Relaxed surfaces of Rb2Ga2Se3 (C2/m)

Miller indices refer to the conventional cell with roughly a = 7.3 Å, b = 12.7 Å, c = 9.7 Å, beta = 104.6°. A slab's termination, or an adsorbate's site, needn't be the most stable one. Unless it was free, the lattice is the bulk crystal's, which may come from another functional.

A (001) slab with Ga2RbSe3 beyond the crystal's formula (8 Ga, 7 Rb and 12 Se atoms), relaxed in r2SCAN+rVV10:
27
Lattice="7.1619 0 0 3.5691 6.2093 0 0 0 34.4403" pbc="T T F"
Rb 6.28 4.126 8.397
Se 9.176 4.135 10.282
Se 2.561 0.333 10.455
Se 6.15 1.71 10.458
Ga 8.362 2.112 11.368
Ga 8.341 6.151 11.368
Rb 4.711 4.095 12.496
Ga 1.209 2.087 13.829
Ga 8.332 6.179 13.829
Se 7.068 0.178 14.736
Se 3.473 1.839 14.835
Se 7.383 4.123 14.85
Rb 5.979 2.044 17.22
Rb 2.568 4.208 17.212
Rb 5.798 6.09 17.229
Se 1.323 2.249 19.605
Se 8.144 6.175 19.59
Se 4.891 3.91 19.704
Ga 3.588 2.001 20.612
Ga 7.195 4.119 20.612
Rb 3.654 6.202 21.945
Ga 3.596 1.977 23.072
Ga 7.187 4.147 23.073
Se 5.808 2.378 23.982
Se 2.236 3.756 23.986
Se 6.351 6.162 24.159
Rb 9.247 6.172 26.043

A (001) slab (16 Ga, 16 Rb and 24 Se atoms), relaxed in r2SCAN+rVV10:
56
Lattice="7.1619 0 0 0.0238 12.4185 0 0 0 34.4403" pbc="T T F"
Rb 7.069 8.327 8.336
Rb 7.077 12.344 8.337
Rb 2.451 4.097 8.72
Se 5.343 4.143 10.139
Se 4.531 0.399 10.184
Se 4.568 7.886 10.218
Se 1.601 10.339 10.292
Se 1.101 6.433 10.543
Se 1.06 1.813 10.562
Ga 5.888 2.098 11.349
Ga 5.935 6.173 11.356
Ga 2.456 8.29 11.396
Ga 2.469 12.385 11.392
Rb 5.861 10.318 12.423
Rb 2.563 4.094 12.662
Ga 5.919 2.069 13.786
Ga 5.966 6.195 13.791
Ga 2.422 8.312 13.835
Ga 2.457 12.367 13.831
Se 0.088 0.147 14.646
Se 6.923 4.119 14.785
Se 3.708 6.423 14.811
Se 0.118 8.078 14.756
Se 3.702 1.805 14.896
Se 3.38 10.332 14.901
Rb 1.131 2.02 17.166
Rb 4.641 4.196 17.247
Rb 1.318 6.101 17.193
Rb 0.982 10.425 17.177
Rb 4.827 8.278 17.274
Rb 5.001 12.291 17.264
Se 2.256 8.493 19.544
Se 2.602 12.384 19.539
Se 2.25 3.875 19.63
Se 5.841 2.219 19.685
Se 6.197 6.179 19.655
Se 5.87 10.15 19.795
Ga 3.537 1.985 20.606
Ga 7.155 4.102 20.65
Ga 3.525 10.349 20.61
Ga 0.039 8.229 20.654
Rb 3.395 6.203 21.778
Rb 0.121 12.398 22.017
Ga 3.502 2.008 23.044
Ga 3.513 10.331 23.048
Ga 0.024 4.125 23.085
Ga 0.07 8.199 23.091
Se 4.857 3.865 23.898
Se 4.898 8.484 23.878
Se 4.382 12.377 24.149
Se 1.391 2.412 24.223
Se 0.616 6.155 24.301
Se 1.428 9.899 24.257
Rb 3.507 6.2 25.721
Rb 6.052 1.97 26.104
Rb 6.067 10.372 26.103

A (001) slab (16 Ga, 16 Rb and 24 Se atoms), relaxed in r2SCAN+rVV10:
56
Lattice="7.1619 0 0 0.0238 12.4185 0 0 0 34.4403" pbc="T T F"
Rb 5.969 1.952 8.037
Rb 5.95 6.316 8.037
Rb 4.231 10.336 8.482
Se 1.481 10.347 10.198
Se 1.045 1.8 10.309
Se 5.134 4.137 10.348
Se 1.065 6.46 10.283
Se 4.615 0.329 10.46
Se 4.623 7.931 10.475
Ga 2.306 8.293 11.314
Ga 2.331 12.388 11.32
Ga 6.084 6.15 11.448
Ga 6.05 2.112 11.453
Rb 2.379 4.105 12.452
Rb 6.048 10.309 12.549
Ga 2.365 8.293 13.763
Ga 2.399 12.389 13.767
Ga 5.974 2.086 13.875
Ga 6.02 6.179 13.871
Se 3.685 6.383 14.681
Se 0.105 0.178 14.777
Se 3.676 1.846 14.784
Se 3.352 10.331 14.785
Se 6.954 4.121 14.902
Se 0.137 8.05 14.868
Rb 4.556 4.203 17.191
Rb 1.402 6.095 17.249
Rb 4.749 8.258 17.18
Rb 1.066 10.417 17.238
Rb 4.916 12.299 17.202
Rb 1.21 2.039 17.26
Se 6.167 6.176 19.538
Se 5.821 2.247 19.573
Se 2.282 8.452 19.657
Se 5.854 10.12 19.663
Se 2.631 12.385 19.655
Se 2.273 3.915 19.76
Ga 7.101 4.118 20.569
Ga 7.147 8.212 20.566
Ga 3.594 2.005 20.677
Ga 3.583 10.327 20.673
Rb 7.096 12.407 21.891
Rb 3.58 6.193 21.988
Ga 7.036 4.148 22.992
Ga 7.07 8.185 22.987
Ga 3.652 2.004 23.126
Ga 3.651 10.328 23.121
Se 1.335 2.367 23.965
Se 1.343 9.969 23.981
Se 0.824 6.161 24.092
Se 4.913 8.498 24.131
Se 4.893 3.837 24.158
Se 4.501 12.369 24.242
Rb 1.751 12.38 25.958
Rb 0.008 3.982 26.404
Rb 7.152 8.345 26.403
